Relaxed structures from a DFT study of SiH2I2 adsorbed on bare Cu(111)

They can include metastable forms and reference structures, such as a clean host or a free molecule. Learned potentials proposed many of the starting structures, and made any amorphous part.

A slab (Cu64H2I2Si), relaxed in r2SCAN+rVV10 with the first 32 atoms held:
69
Lattice="10.07 0 0 -5.035 8.7209 0 0 0 27" pbc="T T F"
Cu 0 1.454 5
Cu 2.518 1.454 5
Cu 5.035 1.454 5
Cu 7.553 1.454 5
Cu -1.259 3.634 5
Cu 1.259 3.634 5
Cu 3.776 3.634 5
Cu 6.294 3.634 5
Cu -2.518 5.814 5
Cu 0 5.814 5
Cu 2.518 5.814 5
Cu 5.035 5.814 5
Cu -3.776 7.994 5
Cu -1.259 7.994 5
Cu 1.259 7.994 5
Cu 3.776 7.994 5
Cu 1.259 0.727 7.056
Cu 3.776 0.727 7.056
Cu 6.294 0.727 7.056
Cu 8.811 0.727 7.056
Cu 0 2.907 7.056
Cu 2.518 2.907 7.056
Cu 5.035 2.907 7.056
Cu 7.553 2.907 7.056
Cu -1.259 5.087 7.056
Cu 1.259 5.087 7.056
Cu 3.776 5.087 7.056
Cu 6.294 5.087 7.056
Cu -2.518 7.267 7.056
Cu 0 7.267 7.056
Cu 2.518 7.267 7.056
Cu 5.035 7.267 7.056
Cu 2.501 0.016 9.116
Cu 4.995 0.025 9.116
Cu 7.515 0.011 9.103
Cu 10.045 0.018 9.084
Cu 1.233 2.209 9.118
Cu 3.741 2.195 9.091
Cu 6.25 2.187 9.113
Cu 8.78 2.194 9.087
Cu -0.026 4.373 9.097
Cu 2.496 4.362 9.119
Cu 4.99 4.371 9.114
Cu 7.512 4.372 9.086
Cu -1.292 6.561 9.092
Cu 1.232 6.554 9.107
Cu 3.739 6.551 9.102
Cu 6.263 6.56 9.084
Cu -0.052 1.474 11.123
Cu 2.452 1.462 11.134
Cu 7.528 1.491 11.113
Cu -1.32 3.65 11.119
Cu 6.266 3.661 11.135
Cu -2.577 5.817 11.115
Cu -0.068 5.823 11.095
Cu 5.016 5.844 11.111
Cu 2.508 5.854 11.136
Cu -3.829 8.01 11.123
Cu 1.25 8.031 11.134
Cu 3.761 8.03 11.112
Cu 4.974 1.5 11.189
Cu 3.757 3.626 11.206
Cu 1.174 3.658 11.165
Cu -1.327 7.971 11.157
Si 3.859 2.249 13.179
I 2.24 4.694 13.486
I 0.069 8.303 13.475
H 2.689 1.59 13.823
H 4.735 2.738 14.275

A slab (Cu64H2I2Si), relaxed in r2SCAN+rVV10 with the first 32 atoms held:
69
Lattice="10.07 0 0 -5.035 8.7209 0 0 0 27" pbc="T T F"
Cu 0 1.454 5
Cu 2.518 1.454 5
Cu 5.035 1.454 5
Cu 7.553 1.454 5
Cu -1.259 3.634 5
Cu 1.259 3.634 5
Cu 3.776 3.634 5
Cu 6.294 3.634 5
Cu -2.518 5.814 5
Cu 0 5.814 5
Cu 2.518 5.814 5
Cu 5.035 5.814 5
Cu -3.776 7.994 5
Cu -1.259 7.994 5
Cu 1.259 7.994 5
Cu 3.776 7.994 5
Cu 1.259 0.727 7.056
Cu 3.776 0.727 7.056
Cu 6.294 0.727 7.056
Cu 8.811 0.727 7.056
Cu 0 2.907 7.056
Cu 2.518 2.907 7.056
Cu 5.035 2.907 7.056
Cu 7.553 2.907 7.056
Cu -1.259 5.087 7.056
Cu 1.259 5.087 7.056
Cu 3.776 5.087 7.056
Cu 6.294 5.087 7.056
Cu -2.518 7.267 7.056
Cu 0 7.267 7.056
Cu 2.518 7.267 7.056
Cu 5.035 7.267 7.056
Cu 2.477 0.014 9.108
Cu 5.011 0.006 9.104
Cu 7.519 0.027 9.113
Cu 10.037 0.003 9.116
Cu 1.229 2.202 9.087
Cu 3.744 2.2 9.08
Cu 6.267 2.192 9.091
Cu 8.775 2.189 9.078
Cu -0.045 4.369 9.105
Cu 2.485 4.381 9.086
Cu 5.014 4.383 9.123
Cu 7.518 4.395 9.101
Cu -1.302 6.551 9.114
Cu 1.23 6.568 9.097
Cu 3.751 6.558 9.118
Cu 6.264 6.554 9.12
Cu -0.015 1.497 11.09
Cu 2.483 1.499 11.121
Cu 4.965 1.482 11.093
Cu 3.723 3.65 11.119
Cu 6.257 3.643 11.15
Cu 1.221 3.658 11.124
Cu -0.034 5.828 11.118
Cu 2.459 5.812 11.114
Cu -1.292 8.03 11.116
Cu 3.73 8.012 11.145
Cu 7.518 1.496 11.152
Cu -1.3 3.66 11.157
Cu -2.531 5.833 11.19
Cu 4.972 5.812 11.177
Cu 1.197 8 11.167
Cu -3.801 8.058 11.162
Si 7.657 2.861 13.092
I 6.198 6.664 13.394
I 7.424 0.116 13.532
H 6.439 3.195 13.887
H -1.292 3.005 14.063

A slab (Cu64H2I2Si), relaxed in rev-vdW-DF2 with the first 32 atoms held:
69
Lattice="10.204 0 0 -5.102 8.8369 0 0 0 27.3591" pbc="T T F"
Cu 0 1.473 5.066
Cu 2.551 1.473 5.066
Cu 5.102 1.473 5.066
Cu 7.653 1.473 5.066
Cu -1.276 3.682 5.066
Cu 1.276 3.682 5.066
Cu 3.826 3.682 5.066
Cu 6.378 3.682 5.066
Cu -2.551 5.891 5.066
Cu 0 5.891 5.066
Cu 2.551 5.891 5.066
Cu 5.102 5.891 5.066
Cu -3.826 8.1 5.066
Cu -1.276 8.1 5.066
Cu 1.276 8.1 5.066
Cu 3.826 8.1 5.066
Cu 1.276 0.737 7.15
Cu 3.826 0.737 7.15
Cu 6.378 0.737 7.15
Cu 8.928 0.737 7.15
Cu 0 2.946 7.15
Cu 2.551 2.946 7.15
Cu 5.102 2.946 7.15
Cu 7.653 2.946 7.15
Cu -1.276 5.155 7.15
Cu 1.276 5.155 7.15
Cu 3.826 5.155 7.15
Cu 6.378 5.155 7.15
Cu -2.551 7.364 7.15
Cu 0 7.364 7.15
Cu 2.552 7.364 7.15
Cu 5.102 7.364 7.15
Cu 2.508 0.009 9.236
Cu 5.076 0.012 9.237
Cu 7.645 0.016 9.242
Cu 10.177 0.019 9.21
Cu 1.246 2.225 9.206
Cu 3.802 2.227 9.201
Cu 6.363 2.221 9.214
Cu 8.891 2.213 9.23
Cu -0.027 4.435 9.208
Cu 2.521 4.432 9.205
Cu 5.073 4.441 9.209
Cu 7.63 4.452 9.232
Cu 6.359 6.649 9.232
Cu -1.304 6.65 9.224
Cu 1.251 6.661 9.221
Cu 3.799 6.658 9.218
Cu 5.051 1.527 11.25
Cu -0.02 5.888 11.248
Cu -0.016 1.524 11.264
Cu 2.521 1.531 11.252
Cu 7.608 1.533 11.314
Cu -1.301 3.701 11.27
Cu 1.243 3.706 11.281
Cu 3.786 3.708 11.277
Cu 6.332 3.714 11.266
Cu -2.581 5.881 11.315
Cu 2.513 5.886 11.251
Cu 5.048 5.884 11.27
Cu -3.899 8.136 11.329
Cu 1.237 8.098 11.296
Cu 3.83 8.112 11.336
Cu -1.307 8.151 11.296
Si 5.086 8.127 13.389
I 7.334 0.091 13.647
I -2.246 7.299 13.651
H 0.262 0.458 14.28
H 4.816 6.954 14.275

A slab (Cu64H2I2Si), relaxed in vdW-DF2 with the first 32 atoms held:
69
Lattice="10.6168 0 0 -5.3084 9.1944 0 0 0 28.4661" pbc="T T F"
Cu 0 1.533 5.271
Cu 2.655 1.533 5.271
Cu 5.308 1.533 5.271
Cu 7.963 1.533 5.271
Cu -1.327 3.831 5.271
Cu 1.327 3.831 5.271
Cu 3.981 3.831 5.271
Cu 6.636 3.831 5.271
Cu -2.655 6.13 5.271
Cu 0 6.13 5.271
Cu 2.655 6.13 5.271
Cu 5.308 6.13 5.271
Cu -3.981 8.428 5.271
Cu -1.327 8.428 5.271
Cu 1.327 8.428 5.271
Cu 3.981 8.428 5.271
Cu 1.327 0.766 7.439
Cu 3.981 0.766 7.439
Cu 6.636 0.766 7.439
Cu 9.289 0.766 7.439
Cu 0 3.065 7.439
Cu 2.655 3.065 7.439
Cu 5.308 3.065 7.439
Cu 7.963 3.065 7.439
Cu -1.327 5.363 7.439
Cu 1.327 5.363 7.439
Cu 3.981 5.363 7.439
Cu 6.636 5.363 7.439
Cu -2.655 7.662 7.439
Cu 0 7.662 7.439
Cu 2.655 7.662 7.439
Cu 5.308 7.662 7.439
Cu 10.597 0.007 9.545
Cu 2.647 0.008 9.599
Cu 5.27 0.004 9.593
Cu 7.962 0.005 9.585
Cu 1.283 2.292 9.598
Cu 3.953 2.317 9.569
Cu 6.613 2.309 9.563
Cu 9.285 2.299 9.585
Cu -0.02 4.623 9.601
Cu 2.633 4.624 9.6
Cu 5.277 4.603 9.568
Cu 7.944 4.623 9.603
Cu -1.343 6.907 9.615
Cu 1.301 6.894 9.62
Cu 3.955 6.936 9.615
Cu 6.629 6.903 9.6
Cu 2.635 1.569 11.726
Cu 5.277 1.569 11.724
Cu 7.899 1.577 11.71
Cu -1.347 3.796 11.703
Cu 1.308 3.813 11.732
Cu 3.954 3.833 11.733
Cu 6.596 3.827 11.724
Cu 5.293 6.102 11.689
Cu -4.007 8.455 11.681
Cu 1.319 8.482 11.677
Cu -0.02 1.523 11.837
Cu -2.716 6.098 11.78
Cu 0.014 6.103 11.768
Cu 2.651 6.128 11.783
Cu -1.337 8.498 11.778
Cu 3.988 8.499 11.78
Si 10.188 0.055 13.927
I -1.384 6.911 14.113
H -4.492 8.8 14.603
I 3.323 7.14 14.653
H 9.578 1.076 14.819

A slab (Cu64H2I2Si), relaxed in rev-vdW-DF2 with the first 32 atoms held:
69
Lattice="10.204 0 0 -5.102 8.8369 0 0 0 27.3591" pbc="T T F"
Cu 0 1.473 5.066
Cu 2.551 1.473 5.066
Cu 5.102 1.473 5.066
Cu 7.653 1.473 5.066
Cu -1.276 3.682 5.066
Cu 1.276 3.682 5.066
Cu 3.826 3.682 5.066
Cu 6.378 3.682 5.066
Cu -2.551 5.891 5.066
Cu 0 5.891 5.066
Cu 2.551 5.891 5.066
Cu 5.102 5.891 5.066
Cu -3.826 8.1 5.066
Cu -1.276 8.1 5.066
Cu 1.276 8.1 5.066
Cu 3.826 8.1 5.066
Cu 1.276 0.737 7.15
Cu 3.826 0.737 7.15
Cu 6.378 0.737 7.15
Cu 8.928 0.737 7.15
Cu 0 2.946 7.15
Cu 2.551 2.946 7.15
Cu 5.102 2.946 7.15
Cu 7.653 2.946 7.15
Cu -1.276 5.155 7.15
Cu 1.276 5.155 7.15
Cu 3.826 5.155 7.15
Cu 6.378 5.155 7.15
Cu -2.551 7.364 7.15
Cu 0 7.364 7.15
Cu 2.552 7.364 7.15
Cu 5.102 7.364 7.15
Cu 2.513 0.012 9.227
Cu 5.081 0.006 9.221
Cu 7.622 0.027 9.231
Cu 10.174 0.001 9.234
Cu 1.25 2.231 9.205
Cu 3.796 2.228 9.198
Cu 6.354 2.22 9.208
Cu 8.896 2.217 9.194
Cu -0.043 4.425 9.224
Cu 2.522 4.438 9.204
Cu 5.085 4.44 9.241
Cu 7.622 4.451 9.22
Cu -1.316 6.638 9.233
Cu 3.805 6.643 9.236
Cu 6.35 6.641 9.239
Cu 1.249 6.655 9.215
Cu -0.01 1.513 11.235
Cu 5.038 1.5 11.238
Cu 2.521 1.516 11.27
Cu 7.624 1.514 11.29
Cu -1.311 3.708 11.303
Cu 1.242 3.705 11.274
Cu 3.779 3.695 11.267
Cu 6.345 3.689 11.294
Cu -2.557 5.907 11.332
Cu -0.028 5.904 11.268
Cu 2.497 5.89 11.262
Cu 5.041 5.885 11.322
Cu -1.302 8.136 11.263
Cu 1.219 8.105 11.31
Cu 3.786 8.117 11.286
Cu -3.846 8.164 11.308
Si 7.794 2.866 13.258
I 6.284 6.736 13.554
I 7.533 0.119 13.716
H 6.583 3.225 14.069
H -1.266 2.995 14.222

A slab (Cu64H2I2Si), relaxed in vdW-DF2 with the first 32 atoms held:
69
Lattice="10.6168 0 0 -5.3084 9.1944 0 0 0 28.4661" pbc="T T F"
Cu 0 1.533 5.271
Cu 2.655 1.533 5.271
Cu 5.308 1.533 5.271
Cu 7.963 1.533 5.271
Cu -1.327 3.831 5.271
Cu 1.327 3.831 5.271
Cu 3.981 3.831 5.271
Cu 6.636 3.831 5.271
Cu -2.655 6.13 5.271
Cu 0 6.13 5.271
Cu 2.655 6.13 5.271
Cu 5.308 6.13 5.271
Cu -3.981 8.428 5.271
Cu -1.327 8.428 5.271
Cu 1.327 8.428 5.271
Cu 3.981 8.428 5.271
Cu 1.327 0.766 7.439
Cu 3.981 0.766 7.439
Cu 6.636 0.766 7.439
Cu 9.289 0.766 7.439
Cu 0 3.065 7.439
Cu 2.655 3.065 7.439
Cu 5.308 3.065 7.439
Cu 7.963 3.065 7.439
Cu -1.327 5.363 7.439
Cu 1.327 5.363 7.439
Cu 3.981 5.363 7.439
Cu 6.636 5.363 7.439
Cu -2.655 7.662 7.439
Cu 0 7.662 7.439
Cu 2.655 7.662 7.439
Cu 5.308 7.662 7.439
Cu 5.297 0.003 9.586
Cu 7.935 0.044 9.618
Cu 1.31 2.323 9.575
Cu 3.959 2.312 9.563
Cu 6.632 2.303 9.583
Cu 9.27 2.306 9.55
Cu -2.665 4.616 9.615
Cu -0.045 4.59 9.612
Cu 2.623 4.614 9.568
Cu 5.285 4.628 9.591
Cu -1.36 6.901 9.601
Cu 1.304 6.927 9.588
Cu 3.968 6.898 9.591
Cu 6.614 6.904 9.619
Cu -2.685 9.193 9.602
Cu 5.298 9.192 9.596
Cu 0.018 1.547 11.684
Cu 2.645 1.563 11.724
Cu 5.266 1.558 11.694
Cu 1.31 3.849 11.737
Cu 3.929 3.833 11.722
Cu 6.561 3.836 11.685
Cu -0.014 6.122 11.733
Cu 2.607 6.128 11.715
Cu 3.951 8.434 11.678
Cu -1.318 8.456 11.707
Cu 7.974 1.607 11.788
Cu -1.339 3.808 11.837
Cu -2.628 6.117 11.77
Cu 5.233 6.105 11.779
Cu 1.302 8.435 11.782
Cu -3.981 8.49 11.781
Si 8.678 2.522 13.95
I 6.558 6.934 14.121
I 7.44 0.182 14.626
H -0.691 2.265 14.716
H 7.851 3.432 14.787
